Relaxed structures from a DFT study of these cases:
- the reaction [C5H6O2]H* + Hf(NMe2)4 → [C5H6O2]Hf(NMe2)3* + HNMe2 (Hf(NMe2)4 = tetrakis(dimethylamido)hafnium) at a full inhibitor layer of acetylacetone (enol) (bound by Hacac → C5H7O2* + ½ H2; 2.5 per nm²), less one molecule per cell, on bare Ru(0001)
- tetrakis(dimethylamido)hafnium adsorbed on a full inhibitor layer of acetylacetone (enol) (bound by Hacac → C5H7O2* + ½ H2; 2.5 per nm²), less one molecule per cell, on bare Ru(0001)
- the reaction Hf(NMe2)4 → C8H23HfN4* + H* (by C-H scission; Hf(NMe2)4 = tetrakis(dimethylamido)hafnium) at a full inhibitor layer of acetylacetone (enol) (bound by Hacac → C5H7O2* + ½ H2; 2.5 per nm²), less one molecule per cell, on bare Ru(0001)
- the reaction Hf(NMe2)4 → Hf(NMe2)3* + NMe2* (Hf(NMe2)4 = tetrakis(dimethylamido)hafnium) at a full inhibitor layer of acetylacetone (enol) (bound by Hacac → C5H7O2* + ½ H2; 2.5 per nm²), less one molecule per cell, on bare Ru(0001)
- the reaction Hf(NMe2)4 → Hf(NMe2)3* + NMe2* (Hf(NMe2)4 = tetrakis(dimethylamido)hafnium) at a full inhibitor layer of acetylacetone (enol) (bound by Hacac → C5H7O2* + ½ H2; 2.5 per nm²) on bare Ru(0001)
- the reaction [C5H6O2]H* + Hf(NMe2)4 → [C5H6O2]Hf(NMe2)3* + HNMe2 (Hf(NMe2)4 = tetrakis(dimethylamido)hafnium) at a full inhibitor layer of acetylacetone (enol) (bound by Hacac → C5H7O2* + ½ H2; 2.5 per nm²) on bare Ru(0001)
- tetrakis(dimethylamido)hafnium adsorbed on a full inhibitor layer of acetylacetone (enol) (bound by Hacac → C5H7O2* + ½ H2; 2.5 per nm²) on bare Ru(0001)
- the reaction Hf(NMe2)4 → C8H23HfN4* + H* (by C-H scission; Hf(NMe2)4 = tetrakis(dimethylamido)hafnium) at a full inhibitor layer of acetylacetone (enol) (bound by Hacac → C5H7O2* + ½ H2; 2.5 per nm²) on bare Ru(0001)

They can include metastable forms and reference structures, such as a clean host or a free molecule. Learned potentials proposed many of the starting structures, and made any amorphous part.

A slab (C28H52HfN4O8Ru100), relaxed in r2SCAN+rVV10 with the first 50 atoms held:
193
Lattice="13.485 0 0 -6.7425 11.6784 0 0 0 30" pbc="T T F"
Ru 0 1.557 6
Ru 2.697 1.557 6
Ru 5.394 1.557 6
Ru 8.091 1.557 6
Ru 10.788 1.557 6
Ru -1.349 3.893 6
Ru 1.348 3.893 6
Ru 4.045 3.893 6
Ru 6.742 3.893 6
Ru 9.439 3.893 6
Ru -2.697 6.229 6
Ru 0 6.229 6
Ru 2.697 6.229 6
Ru 5.394 6.229 6
Ru 8.091 6.229 6
Ru -4.046 8.564 6
Ru -1.349 8.564 6
Ru 1.348 8.564 6
Ru 4.045 8.564 6
Ru 6.742 8.564 6
Ru -5.394 10.9 6
Ru -2.697 10.9 6
Ru 0 10.9 6
Ru 2.697 10.9 6
Ru 5.394 10.9 6
Ru 1.348 0.779 8.126
Ru 4.045 0.779 8.126
Ru 6.742 0.779 8.126
Ru 9.439 0.779 8.126
Ru 12.136 0.779 8.126
Ru 0 3.114 8.126
Ru 2.697 3.114 8.126
Ru 5.394 3.114 8.126
Ru 8.091 3.114 8.126
Ru 10.788 3.114 8.126
Ru -1.349 5.45 8.126
Ru 1.348 5.45 8.126
Ru 4.045 5.45 8.126
Ru 6.742 5.45 8.126
Ru 9.439 5.45 8.126
Ru -2.697 7.786 8.126
Ru 0 7.786 8.126
Ru 2.697 7.786 8.126
Ru 5.394 7.786 8.126
Ru 8.091 7.786 8.126
Ru -4.046 10.121 8.126
Ru -1.349 10.121 8.126
Ru 1.348 10.121 8.126
Ru 4.045 10.121 8.126
Ru 6.742 10.121 8.126
Ru 1.354 3.895 10.241
Ru 4.043 3.892 10.243
Ru 6.745 3.89 10.248
Ru 2.708 6.225 10.244
Ru 5.392 6.225 10.234
Ru 1.351 8.572 10.247
Ru -2.706 10.906 10.215
Ru 0.01 10.917 10.243
Ru 2.712 10.907 10.227
Ru 8.103 1.549 10.264
Ru -0.002 1.556 10.257
Ru 2.687 1.555 10.251
Ru 5.395 1.564 10.251
Ru 10.784 1.552 10.256
Ru -1.344 3.896 10.253
Ru 9.44 3.897 10.253
Ru -2.702 6.232 10.255
Ru 0.008 6.223 10.26
Ru 8.09 6.238 10.264
Ru -4.051 8.551 10.265
Ru -1.355 8.564 10.256
Ru 4.044 8.556 10.277
Ru 6.742 8.566 10.277
Ru -5.406 10.9 10.252
Ru 5.386 10.906 10.253
Ru 4.022 0.797 12.338
Ru 6.71 0.779 12.306
Ru 12.159 0.761 12.295
Ru -0.003 3.11 12.277
Ru 2.706 3.112 12.267
Ru 5.387 3.104 12.264
Ru 8.086 3.112 12.318
Ru 10.839 3.108 12.278
Ru -1.331 5.436 12.277
Ru 6.742 5.417 12.268
Ru 9.464 5.436 12.333
Ru -2.671 7.789 12.332
Ru -0.014 7.795 12.256
Ru 2.672 7.807 12.305
Ru 5.388 7.782 12.328
Ru -4.032 10.141 12.278
Ru -1.363 10.134 12.252
Ru 1.32 10.101 12.314
Ru 4.082 10.134 12.289
Ru 6.693 10.142 12.293
Ru 1.329 0.787 12.353
Ru 4.09 5.375 12.428
Ru 1.299 5.458 12.368
Ru 8.084 7.818 12.36
Ru 9.505 0.81 12.471
C -3.012 11.19 14.07
H -3.75 10.329 14.172
O 6.817 0.614 14.43
O 1.79 0.849 14.44
C 4.785 5.792 14.428
C 2.294 6.232 14.444
O 2.556 7.544 14.405
O -2.781 7.731 14.441
C 9.425 1.77 14.454
O 8.304 2.647 14.516
C 3.432 5.334 14.5
C 9.691 5.591 14.478
C 0.961 5.755 14.547
C -3.893 7.027 14.475
O 5.033 7.187 14.539
C 0.942 10.056 14.465
H -2.069 10.907 14.549
C 1.124 11.47 14.457
C 9.188 0.367 14.576
C 3.102 0.707 14.595
H 7.519 2.011 14.589
H 11.042 3.237 14.594
H 6.845 5.072 14.56
H 7.408 7.112 14.615
H 4.096 7.579 14.601
C 8.311 7.72 14.61
H -0.063 9.709 14.705
H -2.807 5.261 14.798
H 0.209 6.501 14.797
H 3.251 4.33 14.862
H 8.884 5.031 14.938
H 1.733 9.448 14.891
H 0.813 4.78 15
H 6.08 9.146 14.958
H 3.229 11.418 14.989
C 10.623 2.37 15.128
H 5.608 3.927 15.067
C 5.872 4.987 15.073
H 11.421 1.631 15.208
H 7.014 10.627 15.28
C 8.168 8.872 15.429
C 3.773 1.556 15.55
H 1.489 2.053 15.469
C 6.864 9.58 15.571
H 4.839 1.416 15.684
H -2.136 8.808 16
H 10.337 2.723 16.128
H 6.025 5.323 16.108
O -4.352 9.327 16.133
O 1.788 2.676 16.198
C 3.105 2.453 16.327
H 6.574 9.579 16.628
H -0.619 10.639 16.561
H 0.139 8.248 16.7
H -1.07 6.993 17.03
N -1.854 8.941 16.978
H -2.294 11.01 16.995
H 8.409 5.508 17.062
H -4.912 11.591 17.056
H 3.601 4.33 17.212
C -1.453 10.342 17.203
C -0.759 8.008 17.279
C 3.739 3.261 17.403
H -3.459 6.115 17.395
H 4.803 3.047 17.482
C 9.033 5.963 17.843
H 0.414 0.157 18.085
H 6.447 6.686 18.096
C -5.243 11.657 18.092
Hf -3.845 8.849 18.179
H -1.15 10.458 18.244
N 8.479 7.211 18.318
H -0.53 8.06 18.343
H 3.255 3.046 18.359
H 1.965 0.866 18.546
H 9.148 5.226 18.653
N -4.908 10.452 18.823
C 7.149 7.058 18.858
H 6.772 8.017 19.219
H 7.13 6.346 19.697
N -2.704 8.634 19.893
H -2.821 6.535 19.973
C -5.37 10.532 20.197
H 7.022 10.644 20.24
H -2.413 10.69 20.212
H -1.278 7.196 20.538
C -2.367 7.37 20.511
C -2.103 9.726 20.624
H -1 9.688 20.609
H -4.935 11.396 20.722
H -5.098 9.631 20.751
H -2.718 7.323 21.554
H -2.4 9.71 21.685

A slab (C26H45HfN3O8Ru100), relaxed in r2SCAN+rVV10 with the first 50 atoms held:
183
Lattice="13.485 0 0 -6.7425 11.6784 0 0 0 30" pbc="T T F"
Ru 0 1.557 6
Ru 2.697 1.557 6
Ru 5.394 1.557 6
Ru 8.091 1.557 6
Ru 10.788 1.557 6
Ru -1.349 3.893 6
Ru 1.348 3.893 6
Ru 4.045 3.893 6
Ru 6.742 3.893 6
Ru 9.439 3.893 6
Ru -2.697 6.229 6
Ru 0 6.229 6
Ru 2.697 6.229 6
Ru 5.394 6.229 6
Ru 8.091 6.229 6
Ru -4.046 8.564 6
Ru -1.349 8.564 6
Ru 1.348 8.564 6
Ru 4.045 8.564 6
Ru 6.742 8.564 6
Ru -5.394 10.9 6
Ru -2.697 10.9 6
Ru 0 10.9 6
Ru 2.697 10.9 6
Ru 5.394 10.9 6
Ru 1.348 0.779 8.126
Ru 4.045 0.779 8.126
Ru 6.742 0.779 8.126
Ru 9.439 0.779 8.126
Ru 12.136 0.779 8.126
Ru 0 3.114 8.126
Ru 2.697 3.114 8.126
Ru 5.394 3.114 8.126
Ru 8.091 3.114 8.126
Ru 10.788 3.114 8.126
Ru -1.349 5.45 8.126
Ru 1.348 5.45 8.126
Ru 4.045 5.45 8.126
Ru 6.742 5.45 8.126
Ru 9.439 5.45 8.126
Ru -2.697 7.786 8.126
Ru 0 7.786 8.126
Ru 2.697 7.786 8.126
Ru 5.394 7.786 8.126
Ru 8.091 7.786 8.126
Ru -4.046 10.121 8.126
Ru -1.349 10.121 8.126
Ru 1.348 10.121 8.126
Ru 4.045 10.121 8.126
Ru 6.742 10.121 8.126
Ru 5.397 1.565 10.245
Ru 1.353 3.895 10.239
Ru 4.043 3.89 10.242
Ru 6.745 3.891 10.246
Ru 2.707 6.222 10.241
Ru 5.39 6.224 10.234
Ru 1.349 8.569 10.242
Ru -2.703 10.907 10.221
Ru 0.008 10.915 10.238
Ru 2.715 10.907 10.222
Ru -0.002 1.557 10.255
Ru 2.685 1.556 10.251
Ru 8.103 1.55 10.26
Ru 10.786 1.554 10.255
Ru -1.344 3.898 10.253
Ru 9.441 3.899 10.255
Ru -2.701 6.237 10.268
Ru 0.005 6.222 10.262
Ru 8.091 6.24 10.264
Ru -4.048 8.551 10.277
Ru -1.36 8.562 10.266
Ru 4.046 8.555 10.274
Ru 6.743 8.563 10.283
Ru -5.403 10.897 10.253
Ru 5.387 10.906 10.252
Ru 1.326 0.785 12.346
Ru 4.027 0.797 12.322
Ru 6.712 0.779 12.299
Ru 12.157 0.765 12.29
Ru -0.004 3.11 12.277
Ru 2.708 3.107 12.268
Ru 5.386 3.1 12.264
Ru 8.086 3.111 12.316
Ru 10.839 3.111 12.279
Ru -1.332 5.436 12.284
Ru 6.739 5.417 12.264
Ru 9.452 5.438 12.334
Ru -0.018 7.792 12.261
Ru 2.671 7.806 12.298
Ru 5.381 7.772 12.329
Ru -1.356 10.129 12.255
Ru 1.323 10.101 12.295
Ru 4.08 10.133 12.285
Ru 6.694 10.138 12.296
Ru -4.015 10.154 12.283
Ru 4.088 5.365 12.428
Ru 1.296 5.458 12.367
Ru -2.664 7.793 12.377
Ru 8.08 7.81 12.365
Ru 9.504 0.808 12.456
C -3.032 11.274 14.104
H -3.721 10.37 14.154
O 6.824 0.622 14.41
C 9.43 1.777 14.444
C 4.748 5.756 14.442
C 2.266 6.233 14.433
O 2.551 7.541 14.39
C 0.963 10.067 14.428
C 1.134 11.48 14.429
O 1.707 0.827 14.455
O 8.306 2.646 14.504
C 3.389 5.317 14.495
C 9.58 5.553 14.486
C 0.924 5.784 14.535
C -4.015 6.976 14.53
O 5.009 7.149 14.545
C 9.196 0.376 14.56
H 7.522 2.003 14.583
H 11.037 3.254 14.62
H 6.786 4.996 14.614
H 4.072 7.548 14.598
O -2.881 7.693 14.635
C 8.194 7.667 14.619
H -2.088 11.019 14.6
C 2.991 0.697 14.703
H 7.3 7.056 14.67
H -2.931 5.213 14.818
H 0.195 6.558 14.77
H 1.788 9.488 14.827
H -0.012 9.704 14.754
H 3.191 4.315 14.859
H 8.761 4.981 14.909
H 5.944 9.099 14.942
H 0.747 4.82 15.001
H 6.878 10.623 14.95
H 3.233 11.426 14.978
C 10.626 2.368 15.127
H 5.521 3.881 15.109
C 5.808 4.936 15.114
H 11.428 1.632 15.183
C 8.065 8.914 15.297
C 6.765 9.631 15.41
H 1.315 2.019 15.456
C 3.59 1.54 15.696
H 4.643 1.407 15.91
O -4.447 9.468 15.904
H 10.339 2.681 16.138
H 5.948 5.274 16.15
O 1.561 2.652 16.195
H -1.372 5.813 16.32
C 2.861 2.438 16.421
H 6.552 9.81 16.469
Hf -2.75 8.472 16.75
H 1.215 8.563 16.71
H 0.306 10.902 16.81
N -0.819 9.112 16.944
H -2.506 4.625 16.963
H 0.119 7.223 17.041
H -1.422 11.125 17.121
C -1.969 5.553 17.2
H 3.22 4.317 17.348
C 0.316 8.271 17.271
C -0.562 10.486 17.338
C 3.413 3.256 17.531
H 4.483 3.096 17.647
N -2.888 6.614 17.552
H -4.994 10.726 17.706
H -1.272 5.326 18.021
H 9.076 5.338 18.264
H 0.562 8.337 18.343
N -3.455 9.482 18.395
H -0.355 10.556 18.416
H 2.91 2.996 18.466
C 9.691 6.188 18.598
C -4.486 10.465 18.632
H 9.025 7.004 18.882
H -4.06 11.389 19.057
H -5.236 10.106 19.355
H -3.251 5.86 19.496
H -1.913 8.514 19.466
C -2.727 9.226 19.626
H -2.294 10.15 20.037
H -3.384 8.806 20.403

A slab (C23H45HfN4O6Ru100), relaxed in r2SCAN+rVV10 with the first 50 atoms held:
179
Lattice="13.485 0 0 -6.7425 11.6784 0 0 0 27.5" pbc="T T F"
Ru 0 1.557 6
Ru 2.697 1.557 6
Ru 5.394 1.557 6
Ru 8.091 1.557 6
Ru 10.788 1.557 6
Ru -1.349 3.893 6
Ru 1.348 3.893 6
Ru 4.045 3.893 6
Ru 6.742 3.893 6
Ru 9.439 3.893 6
Ru -2.697 6.229 6
Ru 0 6.229 6
Ru 2.697 6.229 6
Ru 5.394 6.229 6
Ru 8.091 6.229 6
Ru -4.046 8.564 6
Ru -1.349 8.564 6
Ru 1.348 8.564 6
Ru 4.045 8.564 6
Ru 6.742 8.564 6
Ru -5.394 10.9 6
Ru -2.697 10.9 6
Ru 0 10.9 6
Ru 2.697 10.9 6
Ru 5.394 10.9 6
Ru 1.348 0.779 8.126
Ru 4.045 0.779 8.126
Ru 6.742 0.779 8.126
Ru 9.439 0.779 8.126
Ru 12.136 0.779 8.126
Ru 0 3.114 8.126
Ru 2.697 3.114 8.126
Ru 5.394 3.114 8.126
Ru 8.091 3.114 8.126
Ru 10.788 3.114 8.126
Ru -1.349 5.45 8.126
Ru 1.348 5.45 8.126
Ru 4.045 5.45 8.126
Ru 6.742 5.45 8.126
Ru 9.439 5.45 8.126
Ru -2.697 7.786 8.126
Ru 0 7.786 8.126
Ru 2.697 7.786 8.126
Ru 5.394 7.786 8.126
Ru 8.091 7.786 8.126
Ru -4.046 10.121 8.126
Ru -1.349 10.121 8.126
Ru 1.348 10.121 8.126
Ru 4.045 10.121 8.126
Ru 6.742 10.121 8.126
Ru -1.344 3.895 10.245
Ru 1.359 3.896 10.24
Ru 4.042 3.893 10.237
Ru 2.707 6.221 10.245
Ru 5.396 6.225 10.239
Ru -1.353 8.569 10.249
Ru 1.352 8.572 10.246
Ru 0.01 10.914 10.241
Ru 2.716 10.904 10.224
Ru 0.002 1.553 10.255
Ru 2.689 1.557 10.253
Ru 5.394 1.564 10.253
Ru 8.1 1.551 10.263
Ru 10.788 1.552 10.253
Ru 6.747 3.893 10.254
Ru 9.439 3.898 10.255
Ru -2.71 6.23 10.252
Ru 0.008 6.218 10.257
Ru 8.092 6.24 10.258
Ru -4.052 8.561 10.259
Ru 4.045 8.557 10.273
Ru 6.742 8.563 10.281
Ru -5.397 10.901 10.256
Ru -2.706 10.903 10.257
Ru 5.383 10.905 10.257
Ru 1.32 0.809 12.305
Ru 4.029 0.804 12.302
Ru 6.701 0.786 12.294
Ru 12.158 0.777 12.289
Ru 0.01 3.093 12.281
Ru 2.698 3.095 12.272
Ru 5.384 3.109 12.264
Ru 8.093 3.113 12.323
Ru 10.841 3.107 12.274
Ru -1.332 5.432 12.27
Ru 6.748 5.422 12.276
Ru -2.655 7.778 12.299
Ru -0.013 7.788 12.251
Ru 2.672 7.809 12.303
Ru 5.371 7.765 12.328
Ru -4.034 10.135 12.307
Ru -1.348 10.13 12.263
Ru 1.309 10.102 12.311
Ru 4.064 10.13 12.289
Ru 6.694 10.15 12.314
Ru 9.477 5.424 12.352
Ru 1.3 5.456 12.369
Ru 8.065 7.817 12.422
Ru 9.503 0.805 12.471
Ru 4.094 5.368 12.454
H 3.961 0.526 14.317
O 6.796 0.662 14.398
C 4.79 5.809 14.447
O 2.561 7.566 14.404
O -2.783 7.714 14.418
C 8.175 8.98 14.429
C 0.773 10.071 14.433
H 6.638 10.563 14.4
C 1.06 11.468 14.434
H 1.421 0.688 14.541
C 9.424 1.715 14.462
O 8.33 2.626 14.517
C 3.436 5.356 14.531
C 9.785 5.52 14.522
C 0.963 5.782 14.543
C 2.3 6.255 14.451
C -3.868 6.935 14.464
O 5.035 7.212 14.534
H -3.39 9.071 14.549
O -4.147 9.77 14.487
C 9.145 0.315 14.565
H 7.526 2.009 14.586
H 6.844 5.073 14.593
H 4.095 7.598 14.597
C 8.321 7.572 14.566
H 11.046 3.158 14.658
H -0.271 9.844 14.674
H -2.701 5.229 14.84
H 0.215 6.529 14.806
H 3.252 4.366 14.938
H 1.489 9.392 14.886
H 0.805 4.806 14.989
H 8.992 4.936 14.98
H 7.503 7.019 15.004
C 6.997 9.697 15.005
H 3.159 11.338 14.985
H 3.971 2.165 15.055
H 5.604 3.961 15.15
C 5.875 5.018 15.116
H 11.42 1.526 15.198
C 10.628 2.275 15.159
H 6.169 9.013 15.162
C 3.966 1.095 15.309
H 1.593 2.244 15.362
C 1.607 1.159 15.546
H 4.921 0.822 15.761
H 7.306 10.149 15.957
N 2.846 0.712 16.099
H 6.032 5.385 16.139
H 0.755 0.892 16.18
H 10.35 2.58 16.177
H -0.754 8.642 16.527
H -2.385 8.246 17.049
H 0.18 10.877 17.047
H -4.468 8.213 17.322
C -1.481 8.786 17.338
H 7.263 8.33 17.456
N -1.754 10.19 17.57
Hf -3.545 11.157 17.703
C -0.532 10.912 17.884
C 8.208 8.578 17.961
H 5.997 0.285 18.1
H 2.947 2.638 18.168
H -1.068 8.299 18.236
N -5.156 10.002 18.199
H 6.257 10.365 18.43
H -0.026 10.489 18.765
H 8.237 8.004 18.899
C 7.207 10.501 18.971
N 3.375 0.858 19.175
C 3.222 2.294 19.166
H -6.157 11.566 19.182
H 4.153 2.803 19.459
H 2.442 2.625 19.869
H 7.109 9.977 19.933
C 3.76 0.356 20.48
H -2.857 10.945 20.458
H 4.714 0.787 20.819
H 3.003 0.584 21.245

A slab (C23H45HfN4O6Ru100), relaxed in r2SCAN+rVV10 with the first 50 atoms held:
179
Lattice="13.485 0 0 -6.7425 11.6784 0 0 0 27.5" pbc="T T F"
Ru 0 1.557 6
Ru 2.697 1.557 6
Ru 5.394 1.557 6
Ru 8.091 1.557 6
Ru 10.788 1.557 6
Ru -1.349 3.893 6
Ru 1.348 3.893 6
Ru 4.045 3.893 6
Ru 6.742 3.893 6
Ru 9.439 3.893 6
Ru -2.697 6.229 6
Ru 0 6.229 6
Ru 2.697 6.229 6
Ru 5.394 6.229 6
Ru 8.091 6.229 6
Ru -4.046 8.564 6
Ru -1.349 8.564 6
Ru 1.348 8.564 6
Ru 4.045 8.564 6
Ru 6.742 8.564 6
Ru -5.394 10.9 6
Ru -2.697 10.9 6
Ru 0 10.9 6
Ru 2.697 10.9 6
Ru 5.394 10.9 6
Ru 1.348 0.779 8.126
Ru 4.045 0.779 8.126
Ru 6.742 0.779 8.126
Ru 9.439 0.779 8.126
Ru 12.136 0.779 8.126
Ru 0 3.114 8.126
Ru 2.697 3.114 8.126
Ru 5.394 3.114 8.126
Ru 8.091 3.114 8.126
Ru 10.788 3.114 8.126
Ru -1.349 5.45 8.126
Ru 1.348 5.45 8.126
Ru 4.045 5.45 8.126
Ru 6.742 5.45 8.126
Ru 9.439 5.45 8.126
Ru -2.697 7.786 8.126
Ru 0 7.786 8.126
Ru 2.697 7.786 8.126
Ru 5.394 7.786 8.126
Ru 8.091 7.786 8.126
Ru -4.046 10.121 8.126
Ru -1.349 10.121 8.126
Ru 1.348 10.121 8.126
Ru 4.045 10.121 8.126
Ru 6.742 10.121 8.126
Ru -1.344 3.894 10.245
Ru 1.357 3.896 10.239
Ru 4.042 3.894 10.24
Ru 2.707 6.22 10.245
Ru 5.395 6.226 10.239
Ru -1.352 8.569 10.248
Ru 1.351 8.572 10.246
Ru 0.011 10.913 10.242
Ru 2.715 10.904 10.225
Ru 0.003 1.553 10.255
Ru 2.692 1.554 10.256
Ru 5.391 1.562 10.255
Ru 8.099 1.551 10.263
Ru 10.788 1.552 10.254
Ru 6.746 3.891 10.252
Ru 9.439 3.898 10.257
Ru -2.708 6.228 10.251
Ru 0.008 6.218 10.258
Ru 8.093 6.239 10.259
Ru -4.052 8.56 10.255
Ru 4.045 8.557 10.272
Ru 6.741 8.564 10.281
Ru -5.398 10.902 10.255
Ru -2.703 10.904 10.253
Ru 5.383 10.905 10.258
Ru 1.325 0.811 12.305
Ru 4.029 0.803 12.3
Ru 6.697 0.782 12.295
Ru 12.159 0.779 12.29
Ru 0.01 3.092 12.283
Ru 2.703 3.087 12.274
Ru 5.376 3.102 12.267
Ru 8.09 3.111 12.322
Ru 10.841 3.107 12.276
Ru -1.332 5.432 12.271
Ru 6.747 5.421 12.275
Ru -2.655 7.78 12.298
Ru -0.013 7.788 12.251
Ru 2.672 7.807 12.302
Ru 5.369 7.766 12.326
Ru -4.032 10.138 12.3
Ru -1.35 10.131 12.261
Ru 1.309 10.101 12.313
Ru 4.061 10.13 12.289
Ru 6.694 10.151 12.323
Ru 4.093 5.37 12.446
Ru 9.478 5.426 12.353
Ru 1.301 5.454 12.367
Ru 8.067 7.809 12.404
Ru 9.501 0.807 12.47
H 6.634 10.601 14.348
O 6.786 0.65 14.4
C 4.799 5.814 14.441
O 2.565 7.557 14.404
O -2.795 7.738 14.424
C 8.172 9.01 14.417
C 0.79 10.063 14.443
C 1.056 11.464 14.442
H 3.934 0.435 14.51
C 9.409 1.722 14.458
O 8.309 2.626 14.511
C 3.449 5.351 14.528
C 9.77 5.543 14.526
C 0.975 5.768 14.546
C 2.308 6.245 14.452
C -3.882 6.959 14.468
O 5.037 7.216 14.529
H -3.397 9.073 14.527
O -4.15 9.788 14.46
C 9.138 0.321 14.565
H 1.476 0.733 14.598
H 7.508 2.005 14.582
H 11.029 3.171 14.634
H 6.858 5.087 14.561
H 4.093 7.597 14.595
C 8.309 7.601 14.557
H -0.247 9.809 14.679
H 0.224 6.511 14.811
H 3.273 4.357 14.929
H -2.719 5.252 14.852
H 1.521 9.397 14.892
H 0.821 4.789 14.989
H 8.974 4.962 14.982
H 7.484 7.055 14.991
C 6.994 9.738 14.968
H 3.157 11.351 14.987
C 10.61 2.295 15.15
H 5.629 3.967 15.128
C 5.894 5.025 15.094
H 6.165 9.061 15.146
H 11.403 1.549 15.208
H 4.144 2.059 15.199
H 1.681 2.343 15.293
C 3.983 1.007 15.482
C 1.621 1.278 15.568
H 7.31 10.219 15.904
H 4.873 0.644 15.999
H 6.064 5.39 16.116
H 0.711 1.121 16.159
H 10.325 2.623 16.158
N 2.791 0.817 16.252
H -2.572 9.708 16.483
H -0.87 9.938 16.891
C -1.848 9.66 17.309
H 7.318 8.309 17.372
H -1.792 8.608 17.627
H -4.453 8.415 17.803
H 5.855 10.303 17.764
Hf -3.989 11.498 18.045
C 8.028 8.728 18.102
N -5.55 10.171 18.174
H 2.491 2.996 18.363
N -2.242 10.545 18.389
C 6.595 10.596 18.527
H 13.292 0.005 18.635
H 7.806 8.257 19.072
H -0.298 10.891 19.137
C 2.313 2.659 19.385
N 2.416 1.219 19.464
H 6.266 10.153 19.479
C -1.289 10.555 19.474
H 1.316 3.012 19.693
H -1.162 9.554 19.91
H 3.046 3.153 20.039
H -1.621 11.23 20.265
C 2.17 0.722 20.804
H -4.513 11.306 20.829
H 1.17 1.003 21.167
H 2.904 1.109 21.526

A slab (C15H21O6Ru100), relaxed in r2SCAN+rVV10 with the first 50 atoms held:
142
Lattice="13.485 0 0 -6.7425 11.6784 0 0 0 25" pbc="T T F"
Ru 0 1.557 6
Ru 2.697 1.557 6
Ru 5.394 1.557 6
Ru 8.091 1.557 6
Ru 10.788 1.557 6
Ru -1.349 3.893 6
Ru 1.348 3.893 6
Ru 4.045 3.893 6
Ru 6.742 3.893 6
Ru 9.439 3.893 6
Ru -2.697 6.229 6
Ru 0 6.229 6
Ru 2.697 6.229 6
Ru 5.394 6.229 6
Ru 8.091 6.229 6
Ru -4.046 8.564 6
Ru -1.349 8.564 6
Ru 1.348 8.564 6
Ru 4.045 8.564 6
Ru 6.742 8.564 6
Ru -5.394 10.9 6
Ru -2.697 10.9 6
Ru 0 10.9 6
Ru 2.697 10.9 6
Ru 5.394 10.9 6
Ru 1.348 0.779 8.126
Ru 4.045 0.779 8.126
Ru 6.742 0.779 8.126
Ru 9.439 0.779 8.126
Ru 12.136 0.779 8.126
Ru 0 3.114 8.126
Ru 2.697 3.114 8.126
Ru 5.394 3.114 8.126
Ru 8.091 3.114 8.126
Ru 10.788 3.114 8.126
Ru -1.349 5.45 8.126
Ru 1.348 5.45 8.126
Ru 4.045 5.45 8.126
Ru 6.742 5.45 8.126
Ru 9.439 5.45 8.126
Ru -2.697 7.786 8.126
Ru 0 7.786 8.126
Ru 2.697 7.786 8.126
Ru 5.394 7.786 8.126
Ru 8.091 7.786 8.126
Ru -4.046 10.121 8.126
Ru -1.349 10.121 8.126
Ru 1.348 10.121 8.126
Ru 4.045 10.121 8.126
Ru 6.742 10.121 8.126
Ru 5.391 1.561 10.25
Ru -1.345 3.893 10.247
Ru 1.353 3.897 10.241
Ru 4.044 3.896 10.243
Ru 2.707 6.22 10.245
Ru 5.396 6.226 10.239
Ru -1.354 8.568 10.247
Ru 1.352 8.573 10.247
Ru -2.704 10.905 10.248
Ru 0.012 10.913 10.242
Ru 2.714 10.903 10.226
Ru 0.003 1.554 10.253
Ru 2.692 1.553 10.252
Ru 8.098 1.551 10.261
Ru 10.787 1.552 10.253
Ru 6.748 3.894 10.25
Ru 9.439 3.898 10.257
Ru -2.709 6.229 10.25
Ru 0.008 6.218 10.258
Ru 8.091 6.241 10.263
Ru -4.053 8.56 10.257
Ru 4.045 8.558 10.273
Ru 6.743 8.566 10.281
Ru -5.398 10.9 10.252
Ru 5.382 10.904 10.259
Ru 1.338 0.807 12.293
Ru 4.016 0.812 12.281
Ru 6.69 0.781 12.295
Ru 12.166 0.776 12.291
Ru 0.016 3.082 12.287
Ru 2.704 3.067 12.283
Ru 5.372 3.093 12.266
Ru 8.09 3.11 12.32
Ru 10.838 3.106 12.278
Ru -1.332 5.434 12.271
Ru 6.746 5.424 12.279
Ru -2.655 7.78 12.296
Ru -0.012 7.788 12.252
Ru 2.673 7.805 12.303
Ru 5.374 7.769 12.329
Ru -1.354 10.139 12.261
Ru 1.306 10.101 12.316
Ru 4.065 10.129 12.29
Ru -4.031 10.155 12.31
Ru 6.696 10.156 12.314
Ru 4.087 5.375 12.432
Ru 9.477 5.425 12.351
Ru 1.299 5.455 12.362
Ru 8.068 7.819 12.416
Ru 9.495 0.804 12.463
O 6.766 0.654 14.4
C 4.802 5.807 14.433
C 2.311 6.233 14.444
O 2.564 7.546 14.401
O -2.765 7.728 14.411
C 0.775 10.067 14.444
C 1.036 11.47 14.442
C 9.393 1.724 14.458
O 8.295 2.627 14.505
H 6.866 5.084 14.533
C 3.454 5.341 14.518
C 9.783 5.542 14.515
C 0.979 5.75 14.54
C -3.856 6.961 14.462
O 5.04 7.207 14.528
C 8.205 9.019 14.457
O -4.123 9.801 14.475
H 6.728 10.635 14.472
C 9.121 0.326 14.562
H 7.492 2.006 14.58
H 11.017 3.172 14.615
H 4.098 7.59 14.597
C 8.339 7.61 14.572
H -3.367 9.11 14.554
H -0.257 9.81 14.7
H -2.707 5.245 14.839
H 0.227 6.488 14.815
H 3.281 4.342 14.905
H 1.514 9.409 14.889
H 0.835 4.767 14.977
H 8.986 4.97 14.982
H 7.516 7.063 15.009
H 3.138 11.356 14.985
C 10.599 2.299 15.138
H 5.636 3.952 15.087
C 5.901 5.01 15.068
C 7.045 9.745 15.056
H 11.392 1.553 15.195
H 6.196 9.081 15.192
H 7.363 10.155 16.022
H 10.324 2.633 16.146
H 6.076 5.361 16.093
